Relaxed structures: AgBO2

Films of AgBO2 with (110) faces were cut to different thicknesses. Each has the bulk's composition, and bare surfaces. Indices refer to the conventional cell of the ordered crystal (I-42d). The in-plane lattice was held at the bulk's, and all atoms relaxed.

AgBO2 (I-42d), relaxed in HSE06:
{"group": "I-42d", "cell": {"a": 4.668, "c": 6.764}, "sites": [["Ag", "4a", 0, 0, 0], ["B", "4b", 0, 0, 0.5], ["O", "8d", 0.0888, 0.75, 0.625]]}

The (110) surface of AgBO2 (I-42d), 4.9 Å film, relaxed in r2SCAN:
12
Lattice="4.7261 0.0179 0 -0.127 4.7244 0 0 0 17.3128" pbc="T T F"
Ag 1.975 2.471 6.51
O 1.432 0.209 6.579
B 0.259 4.725 7.404
O 4.451 3.433 7.581
O 4.455 1.049 8.094
B 4.631 2.411 8.656
Ag 2.405 4.569 8.656
O 1.261 2.611 9.218
O 3.604 2.559 9.732
B 2.311 1.985 9.909
O 2.135 0.933 10.734
Ag 4.616 0.339 10.803

The (110) surface of AgBO2 (I-42d), 4.9 Å film, relaxed in PBEsol:
12
Lattice="4.7173 0 0 -0.1446 4.7151 0 0 0 17.3128" pbc="T T F"
O 1.45 0.236 6.596
Ag 1.992 2.473 6.567
B 0.398 0.004 7.422
O 4.433 3.402 7.569
O 4.427 1.025 8.102
B 4.611 2.39 8.656
Ag 2.371 4.563 8.656
O 1.253 2.616 9.211
O 3.595 2.537 9.743
B 2.295 1.96 9.891
Ag 4.593 0.291 10.746
O 2.095 0.901 10.716

The (110) surface of AgBO2 (I-42d), 4.9 Å film, relaxed in HSE06:
12
Lattice="4.7257 0.0148 0 -0.13 4.7239 0 0 0 17.3128" pbc="T T F"
Ag 1.74 2.442 6.281
O 1.383 0.176 6.528
B 0.253 4.686 7.404
O 4.474 3.386 7.583
O 4.486 0.995 8.131
B -0.064 2.361 8.656
Ag 2.411 4.558 8.656
O 1.311 2.579 9.181
O 3.646 2.533 9.73
B 2.347 1.988 9.909
O 2.165 0.981 10.785
Ag 4.636 0.57 11.032

The (110) surface of AgBO2 (I-42d), 8.2 Å film, relaxed in r2SCAN:
20
Lattice="4.7261 0.0179 0 -0.127 4.7244 0 0 0 20.5969" pbc="T T F"
O 1.405 0.219 6.547
Ag 2.117 2.471 6.607
B 0.368 0.014 7.372
O 4.43 3.453 7.595
O 4.435 1.08 8.063
Ag 2.335 4.71 8.631
B -0.047 2.412 8.658
O 1.347 2.574 9.159
O 3.71 2.593 9.802
B 2.297 2.373 10.298
Ag -0.11 4.708 10.298
O 2.121 0.955 10.794
O 2.068 3.317 11.438
B 2.187 4.715 11.939
Ag -0.037 2.264 11.966
O 3.655 0.277 12.534
O 1.283 0.208 13.002
B 4.596 4.374 13.225
Ag 2.194 2.551 13.99
O 4.424 3.332 14.05

The (110) surface of AgBO2 (I-42d), 8.2 Å film, relaxed in PBEsol:
20
Lattice="4.7173 0 0 -0.1446 4.7151 0 0 0 20.5969" pbc="T T F"
O 1.41 0.258 6.57
Ag 2.159 2.459 6.684
B 0.377 0.017 7.402
O 4.416 3.413 7.584
O 4.401 1.05 8.096
Ag 2.293 4.687 8.632
B -0.057 2.409 8.665
O 1.342 2.571 9.155
O 3.699 2.591 9.816
B 2.282 2.362 10.298
Ag -0.132 4.703 10.298
O 2.096 0.938 10.781
O 2.044 3.295 11.442
B 2.163 4.698 11.932
Ag -0.042 2.28 11.965
O 3.658 0.284 12.501
O 1.297 0.197 13.013
B 4.567 4.337 13.195
Ag 2.181 2.482 13.913
O 4.358 3.298 14.027

The (110) surface of AgBO2 (I-42d), 11.5 Å film, relaxed in r2SCAN:
28
Lattice="4.7261 0.0179 0 -0.127 4.7244 0 0 0 23.8811" pbc="T T F"
O 1.413 0.225 6.547
Ag 2.12 2.477 6.595
B 0.37 0.015 7.363
O 4.437 3.45 7.576
O 4.43 1.075 8.056
B -0.05 2.413 8.641
Ag 2.338 4.709 8.638
O 1.345 2.564 9.144
O 3.703 2.605 9.776
Ag 0.036 0.021 10.319
B 2.302 2.378 10.27
O 2.135 0.977 10.813
O 2.057 3.344 11.4
Ag 4.657 2.385 11.941
B 2.241 4.729 11.941
O 3.746 0.23 12.481
O 1.389 0.207 13.068
Ag 2.28 2.335 13.562
B 4.592 4.74 13.611
O 4.409 3.333 14.106
O 4.504 0.966 14.737
B 4.613 2.365 15.24
Ag 2.264 4.632 15.243
O 1.234 2.635 15.825
O 3.587 2.572 16.305
B 2.296 2.001 16.518
Ag 4.615 0.194 17.286
O 2.117 0.952 17.334

The (110) surface of AgBO2 (I-42d), 11.5 Å film, relaxed in PBEsol:
28
Lattice="4.7173 0 0 -0.1446 4.7151 0 0 0 23.8811" pbc="T T F"
O 1.414 0.266 6.577
Ag 2.157 2.464 6.677
B 0.378 0.017 7.403
O 4.423 3.409 7.574
O 4.396 1.044 8.1
Ag 2.293 4.68 8.641
B -0.062 2.409 8.659
O 1.337 2.56 9.153
O 3.689 2.606 9.797
Ag 0.035 0.021 10.325
B 2.287 2.364 10.282
O 2.121 0.953 10.803
O 2.032 3.317 11.42
Ag 4.639 2.363 11.941
B 2.22 4.71 11.941
O 3.751 0.225 12.461
O 1.399 0.208 13.078
Ag 2.266 2.322 13.556
B 4.566 4.714 13.599
O 4.367 3.306 14.084
O 4.486 0.942 14.728
B 4.594 2.345 15.223
Ag 2.252 4.637 15.24
O 1.233 2.647 15.781
O 3.588 2.547 16.308
B 2.281 1.979 16.478
Ag 4.607 0.126 17.204
O 2.064 0.936 17.304

The (110) surface of AgBO2 (I-42d), 14.8 Å film, relaxed in r2SCAN:
36
Lattice="4.7261 0.0179 0 -0.127 4.7244 0 0 0 27.1653" pbc="T T F"
O 1.411 0.224 6.536
Ag 2.115 2.475 6.584
B 0.369 0.014 7.354
O 4.436 3.449 7.568
O 4.43 1.075 8.047
B -0.051 2.412 8.633
Ag 2.337 4.706 8.625
O 1.344 2.563 9.136
O 3.702 2.604 9.769
Ag 0.034 0.021 10.306
B 2.302 2.374 10.262
O 2.138 0.97 10.796
O 2.054 3.336 11.396
Ag 4.66 2.384 11.941
B 2.236 4.728 11.926
O 3.743 0.221 12.466
O 1.382 0.218 13.043
B 4.724 0.02 13.583
Ag 2.299 2.371 13.583
O 4.423 3.355 14.123
O 4.493 0.994 14.699
Ag 2.359 0.012 15.224
B -0.058 2.362 15.239
O 1.328 2.587 15.769
O 3.695 2.576 16.37
B 2.297 2.369 16.904
Ag 4.58 4.708 16.859
O 2.11 0.962 17.396
O 2.079 3.32 18.029
Ag -0.033 2.262 18.54
B 2.187 4.719 18.532
O 3.66 0.282 19.118
O 1.287 0.202 19.598
B 4.596 4.373 19.811
Ag 2.19 2.553 20.581
O 4.418 3.325 20.629

The (110) surface of AgBO2 (I-42d), 14.8 Å film, relaxed in PBEsol:
36
Lattice="4.7173 0 0 -0.1446 4.7151 0 0 0 27.1653" pbc="T T F"
O 1.412 0.267 6.575
Ag 2.152 2.466 6.676
B 0.378 0.019 7.404
O 4.424 3.41 7.575
O 4.396 1.046 8.101
Ag 2.294 4.677 8.636
B -0.062 2.409 8.661
O 1.337 2.561 9.155
O 3.689 2.607 9.8
Ag 0.035 0.021 10.323
B 2.287 2.361 10.283
O 2.126 0.947 10.795
O 2.029 3.309 11.426
Ag 4.641 2.36 11.947
B 2.215 4.708 11.936
O 3.746 0.216 12.459
O 1.389 0.223 13.059
B 4.716 0.001 13.583
Ag 2.287 2.357 13.583
O 4.393 3.32 14.106
O 4.472 0.964 14.707
Ag 2.356 0.004 15.218
B -0.066 2.357 15.229
O 1.328 2.586 15.739
O 3.692 2.561 16.371
Ag 4.553 4.68 16.842
B 2.283 2.357 16.882
O 2.08 0.948 17.366
O 2.054 3.3 18.011
Ag -0.032 2.279 18.53
B 2.163 4.703 18.505
O 3.662 0.289 19.064
O 1.3 0.189 19.59
B 4.566 4.337 19.761
Ag 2.174 2.488 20.489
O 4.349 3.296 20.591
